Relaxed structures from a DFT study of these cases:
- Zr on Ni's site in NiAl (Pm-3m)
- Zr on Al's site in NiAl (Pm-3m)

They can include metastable forms and reference structures, such as a clean host or a free molecule. Learned potentials proposed many of the starting structures, and made any amorphous part.

A periodic cell (Al108Ni107Zr), relaxed in r2SCAN:
216
Lattice="8.5921 8.5921 8.5921 -8.5921 8.5921 -8.5921 -8.5921 -8.5921 8.5921" pbc="T T T"
Al -7.045 7.045 -7.045
Ni -8.592 5.702 -5.702
Ni -5.687 5.687 -5.687
Ni -5.702 8.592 -5.702
Al -10.025 4.284 -4.284
Al -7.16 4.284 -4.284
Al -4.296 4.296 -4.296
Al -7.156 7.156 -4.278
Al -4.284 7.16 -4.284
Al -4.284 10.025 -4.284
Ni -11.452 2.861 -2.861
Ni -8.592 2.859 -2.859
Ni -5.733 2.861 -2.861
Ni -2.905 2.905 -2.905
Ni -8.592 5.726 -2.861
Ni -5.731 5.731 -2.859
Ni -2.861 5.733 -2.861
Ni -5.726 8.592 -2.861
Ni -2.859 8.592 -2.859
Ni -2.861 11.452 -2.861
Al -1.547 1.547 -1.547
Al -12.87 1.436 -1.436
Al -10.023 1.429 -1.429
Al -7.161 1.429 -1.429
Al -4.314 1.436 -1.436
Al -10.022 4.296 -1.43
Al -7.162 4.296 -1.43
Al -4.308 4.308 -1.433
Al -1.436 4.314 -1.436
Al -7.163 7.163 -1.431
Al -4.296 7.162 -1.43
Al -1.429 7.161 -1.429
Al -4.296 10.022 -1.43
Al -1.429 10.023 -1.429
Al -1.436 12.87 -1.436
Ni -14.351 0 0
Ni -11.479 0 0
Ni -8.592 0 0
Ni -5.706 0 0
Ni -2.833 0 0
Zr 0 0 0
Ni 0 2.833 0
Ni -11.453 2.866 0
Ni -8.592 2.863 0
Ni -5.731 2.866 0
Ni -2.891 2.891 0
Ni -8.592 5.729 0
Ni -5.733 5.733 0
Ni -2.866 5.731 0
Ni 0 5.706 0
Ni -5.729 8.592 0
Ni -2.863 8.592 0
Ni 0 8.592 0
Ni -2.866 11.453 0
Ni 0 11.479 0
Ni 0 14.351 0
Al -12.87 -1.436 1.436
Al -10.023 -1.429 1.429
Al -7.161 -1.429 1.429
Al -4.314 -1.436 1.436
Al -12.87 1.436 1.436
Al -10.023 1.429 1.429
Al -7.161 1.429 1.429
Al -4.314 1.436 1.436
Al -10.022 4.296 1.43
Al -7.162 4.296 1.43
Al -4.308 4.308 1.433
Al -1.436 4.314 1.436
Al 1.436 4.314 1.436
Al -7.163 7.163 1.431
Al -4.296 7.162 1.43
Al -1.429 7.161 1.429
Al 1.429 7.161 1.429
Al -4.296 10.022 1.43
Al -1.429 10.023 1.429
Al 1.429 10.023 1.429
Al -1.436 12.87 1.436
Al 1.436 12.87 1.436
Al -1.547 -1.547 1.547
Al -1.547 1.547 1.547
Al 1.547 1.547 1.547
Ni 0 0 2.833
Ni -11.452 -2.861 2.861
Ni -8.592 -2.859 2.859
Ni -5.733 -2.861 2.861
Ni -2.905 -2.905 2.905
Ni -11.453 0 2.866
Ni -8.592 0 2.863
Ni -5.731 0 2.866
Ni -2.891 0 2.891
Ni -11.452 2.861 2.861
Ni -8.592 2.859 2.859
Ni -5.733 2.861 2.861
Ni -2.905 2.905 2.905
Ni 0 2.891 2.891
Ni 2.905 2.905 2.905
Ni -8.592 5.726 2.861
Ni -5.731 5.731 2.859
Ni -2.861 5.733 2.861
Ni 0 5.731 2.866
Ni 2.861 5.733 2.861
Ni -5.726 8.592 2.861
Ni -2.859 8.592 2.859
Ni 0 8.592 2.863
Ni 2.859 8.592 2.859
Ni -2.861 11.452 2.861
Ni 0 11.453 2.866
Ni 2.861 11.452 2.861
Al -10.025 -4.284 4.284
Al -7.16 -4.284 4.284
Al -4.296 -4.296 4.296
Al -10.022 -1.43 4.296
Al -7.162 -1.43 4.296
Al -4.308 -1.433 4.308
Al -1.436 -1.436 4.314
Al -10.022 1.43 4.296
Al -7.162 1.43 4.296
Al -4.308 1.433 4.308
Al -1.436 1.436 4.314
Al 1.436 1.436 4.314
Al -10.025 4.284 4.284
Al -7.16 4.284 4.284
Al -4.296 4.296 4.296
Al -1.433 4.308 4.308
Al 1.433 4.308 4.308
Al 4.296 4.296 4.296
Al -7.156 7.156 4.278
Al -4.284 7.16 4.284
Al -1.43 7.162 4.296
Al 1.43 7.162 4.296
Al 4.284 7.16 4.284
Al -4.284 10.025 4.284
Al -1.43 10.022 4.296
Al 1.43 10.022 4.296
Al 4.284 10.025 4.284
Ni -8.592 -5.702 5.702
Ni -5.687 -5.687 5.687
Ni -8.592 -2.861 5.726
Ni -5.731 -2.859 5.731
Ni -2.861 -2.861 5.733
Ni -8.592 0 5.729
Ni -5.733 0 5.733
Ni -2.866 0 5.731
Ni 0 0 5.706
Ni -8.592 2.861 5.726
Ni -5.731 2.859 5.731
Ni -2.861 2.861 5.733
Ni 0 2.866 5.731
Ni 2.861 2.861 5.733
Ni -8.592 5.702 5.702
Ni -5.687 5.687 5.687
Ni -2.859 5.731 5.731
Ni 0 5.733 5.733
Ni 2.859 5.731 5.731
Ni 5.687 5.687 5.687
Ni -5.702 8.592 5.702
Ni -2.861 8.592 5.726
Ni 0 8.592 5.729
Ni 2.861 8.592 5.726
Ni 5.702 8.592 5.702
Al -7.045 -7.045 7.045
Al -7.045 7.045 7.045
Al 7.045 7.045 7.045
Al -7.156 -4.278 7.156
Al -4.284 -4.284 7.16
Al -7.163 -1.431 7.163
Al -4.296 -1.43 7.162
Al -1.429 -1.429 7.161
Al -7.163 1.431 7.163
Al -4.296 1.43 7.162
Al -1.429 1.429 7.161
Al 1.429 1.429 7.161
Al -7.156 4.278 7.156
Al -4.284 4.284 7.16
Al -1.43 4.296 7.162
Al 1.43 4.296 7.162
Al 4.284 4.284 7.16
Al -4.278 7.156 7.156
Al -1.431 7.163 7.163
Al 1.431 7.163 7.163
Al 4.278 7.156 7.156
Ni -5.702 -5.702 8.592
Ni -5.726 -2.861 8.592
Ni -2.859 -2.859 8.592
Ni -5.729 0 8.592
Ni -2.863 0 8.592
Ni 0 0 8.592
Ni -5.726 2.861 8.592
Ni -2.859 2.859 8.592
Ni 0 2.863 8.592
Ni 2.859 2.859 8.592
Ni -5.702 5.702 8.592
Ni -2.861 5.726 8.592
Ni 0 5.729 8.592
Ni 2.861 5.726 8.592
Ni 5.702 5.702 8.592
Al -4.284 -4.284 10.025
Al -4.296 -1.43 10.022
Al -1.429 -1.429 10.023
Al -4.296 1.43 10.022
Al -1.429 1.429 10.023
Al 1.429 1.429 10.023
Al -4.284 4.284 10.025
Al -1.43 4.296 10.022
Al 1.43 4.296 10.022
Al 4.284 4.284 10.025
Ni -2.861 -2.861 11.452
Ni -2.866 0 11.453
Ni 0 0 11.479
Ni -2.861 2.861 11.452
Ni 0 2.866 11.453
Ni 2.861 2.861 11.452
Al -1.436 -1.436 12.87
Al -1.436 1.436 12.87
Al 1.436 1.436 12.87
Ni 0 0 14.351

A periodic cell (Al107Ni108Zr), relaxed in r2SCAN:
216
Lattice="8.5921 8.5921 8.5921 -8.5921 8.5921 -8.5921 -8.5921 -8.5921 8.5921" pbc="T T T"
Ni -8.604 5.714 -5.716
Ni -5.716 5.714 -5.716
Ni -5.683 8.547 -5.683
Al -4.277 7.141 -4.277
Al -7.16 7.153 -4.289
Al -4.289 10.024 -4.289
Ni -8.592 2.864 -2.864
Ni -5.728 2.864 -2.864
Ni -8.59 5.723 -2.859
Ni -5.73 5.723 -2.859
Ni -2.864 5.728 -2.864
Ni -5.716 8.58 -2.85
Ni -2.859 8.594 -2.859
Ni -2.859 11.454 -2.859
Al -1.451 4.315 -1.451
Al -10.02 1.432 -1.432
Al -7.16 1.432 -1.433
Al -4.301 1.432 -1.432
Al -10.018 4.298 -1.434
Al -7.16 4.294 -1.43
Al -4.302 4.298 -1.434
Al -7.16 7.16 -1.427
Al -4.294 7.158 -1.426
Al -1.434 7.166 -1.434
Al -4.296 10.024 -1.427
Al -1.43 10.024 -1.43
Al -1.434 12.882 -1.434
Ni -8.59 0 0
Ni -5.731 0 0
Ni -11.442 2.876 -0.012
Ni -8.59 2.864 0
Ni -5.731 2.864 0
Ni -2.878 2.876 -0.012
Ni -0.045 2.909 -0.045
Ni -8.592 5.728 0
Ni -5.728 5.728 0
Ni -2.869 5.733 0.002
Ni -0.012 5.742 -0.012
Ni -5.728 8.592 0.002
Ni -2.864 8.592 0
Ni 0 8.595 0
Ni -2.864 11.456 0
Ni 0 11.454 0
Ni -0.012 14.306 -0.012
Al -10.02 -1.432 1.432
Al -7.16 -1.433 1.432
Al -4.301 -1.432 1.432
Al -12.831 1.432 1.432
Al -10.022 1.432 1.432
Al -7.16 1.432 1.432
Al -4.298 1.432 1.432
Al -1.489 1.432 1.432
Zr 1.432 1.432 1.432
Al -10.02 4.296 1.432
Al -7.16 4.297 1.432
Al -4.301 4.296 1.432
Al -1.439 4.303 1.432
Al 1.432 4.353 1.432
Al -7.16 7.159 1.432
Al -4.298 7.162 1.432
Al -1.432 7.165 1.432
Al 1.432 7.162 1.432
Al -4.295 10.024 1.432
Al -1.433 10.024 1.432
Al 1.432 10.024 1.432
Al -1.432 12.884 1.432
Al 1.432 12.886 1.432
Al 1.432 15.695 1.432
Ni -8.592 -2.864 2.864
Ni -5.728 -2.864 2.864
Ni -11.442 -0.012 2.876
Ni -8.59 0 2.864
Ni -5.731 0 2.864
Ni -2.878 -0.012 2.876
Ni -0.045 -0.045 2.909
Ni -11.442 2.876 2.876
Ni -8.59 2.864 2.864
Ni -5.731 2.864 2.864
Ni -2.878 2.876 2.876
Ni -0.045 2.909 2.909
Ni 2.909 2.909 2.909
Ni -8.592 5.728 2.864
Ni -5.728 5.728 2.864
Ni -2.869 5.733 2.862
Ni -0.012 5.742 2.876
Ni 2.876 5.742 2.876
Ni -5.728 8.592 2.862
Ni -2.864 8.592 2.864
Ni 0 8.595 2.864
Ni 2.864 8.595 2.864
Ni -2.864 11.456 2.864
Ni 0 11.454 2.864
Ni 2.864 11.454 2.864
Al -1.451 -1.451 4.315
Al -10.018 -1.434 4.298
Al -7.16 -1.43 4.294
Al -4.302 -1.434 4.298
Al -10.02 1.432 4.296
Al -7.16 1.432 4.297
Al -4.301 1.432 4.296
Al -1.439 1.432 4.303
Al -10.018 4.298 4.298
Al -7.16 4.294 4.294
Al -4.302 4.298 4.298
Al -1.451 4.315 4.315
Al 1.432 4.303 4.303
Al 4.315 4.315 4.315
Al -7.16 7.16 4.291
Al -4.294 7.158 4.29
Al -1.434 7.166 4.298
Al 1.432 7.165 4.296
Al 4.298 7.166 4.298
Al -4.296 10.024 4.291
Al -1.43 10.024 4.294
Al 1.432 10.024 4.297
Al 4.294 10.024 4.294
Al -1.434 12.882 4.298
Al 1.432 12.884 4.296
Al 4.298 12.882 4.298
Al 1.432 1.432 4.353
Ni -8.604 -5.716 5.714
Ni -5.716 -5.716 5.714
Ni -8.59 -2.859 5.723
Ni -5.73 -2.859 5.723
Ni -2.864 -2.864 5.728
Ni -8.592 0 5.728
Ni -5.728 0 5.728
Ni -2.869 0.002 5.733
Ni -0.012 -0.012 5.742
Ni -8.592 2.864 5.728
Ni -5.728 2.864 5.728
Ni -2.869 2.862 5.733
Ni -0.012 2.876 5.742
Ni 2.876 2.876 5.742
Ni -8.59 5.723 5.723
Ni -5.73 5.723 5.723
Ni -2.864 5.728 5.728
Ni 0.002 5.733 5.733
Ni 2.862 5.733 5.733
Ni 5.728 5.728 5.728
Ni -5.716 8.58 5.714
Ni -2.859 8.594 5.723
Ni 0 8.592 5.728
Ni 2.864 8.592 5.728
Ni 5.723 8.594 5.723
Ni -2.859 11.454 5.723
Ni 5.723 11.454 5.723
Al -4.277 -4.277 7.141
Al -4.277 7.141 7.141
Al 7.141 7.141 7.141
Al -7.16 -4.289 7.153
Al -7.16 -1.427 7.16
Al -4.294 -1.426 7.158
Al -1.434 -1.434 7.166
Al -7.16 1.432 7.159
Al -4.298 1.432 7.162
Al -1.432 1.432 7.165
Al 1.432 1.432 7.162
Al -7.16 4.291 7.16
Al -4.294 4.29 7.158
Al -1.434 4.298 7.166
Al 1.432 4.296 7.165
Al 4.298 4.298 7.166
Al -7.16 7.153 7.153
Al -1.426 7.158 7.158
Al 1.432 7.162 7.162
Al 4.29 7.158 7.158
Al -4.289 10.024 7.153
Al 7.153 10.024 7.153
Ni -5.683 -5.683 8.547
Ni -5.683 8.547 8.547
Ni 8.547 8.547 8.547
Ni -5.716 -2.85 8.58
Ni -2.859 -2.859 8.594
Ni -5.728 0.002 8.592
Ni -2.864 0 8.592
Ni 0 0 8.595
Ni -5.728 2.862 8.592
Ni -2.864 2.864 8.592
Ni 0 2.864 8.595
Ni 2.864 2.864 8.595
Ni -5.716 5.714 8.58
Ni -2.859 5.723 8.594
Ni 0 5.728 8.592
Ni 2.864 5.728 8.592
Ni 5.723 5.723 8.594
Ni -2.85 8.58 8.58
Ni 5.714 8.58 8.58
Al -4.289 -4.289 10.024
Al -4.296 -1.427 10.024
Al -1.43 -1.43 10.024
Al -4.295 1.432 10.024
Al -1.433 1.432 10.024
Al 1.432 1.432 10.024
Al -4.296 4.291 10.024
Al -1.43 4.294 10.024
Al 1.432 4.297 10.024
Al 4.294 4.294 10.024
Al -4.289 7.153 10.024
Al 7.153 7.153 10.024
Ni -2.859 -2.859 11.454
Ni -2.864 0 11.456
Ni 0 0 11.454
Ni -2.864 2.864 11.456
Ni 0 2.864 11.454
Ni 2.864 2.864 11.454
Ni -2.859 5.723 11.454
Ni 5.723 5.723 11.454
Al -1.434 -1.434 12.882
Al -1.432 1.432 12.884
Al 1.432 1.432 12.886
Al -1.434 4.298 12.882
Al 1.432 4.296 12.884
Al 4.298 4.298 12.882
Ni -0.012 -0.012 14.306
Al 1.432 1.432 15.695
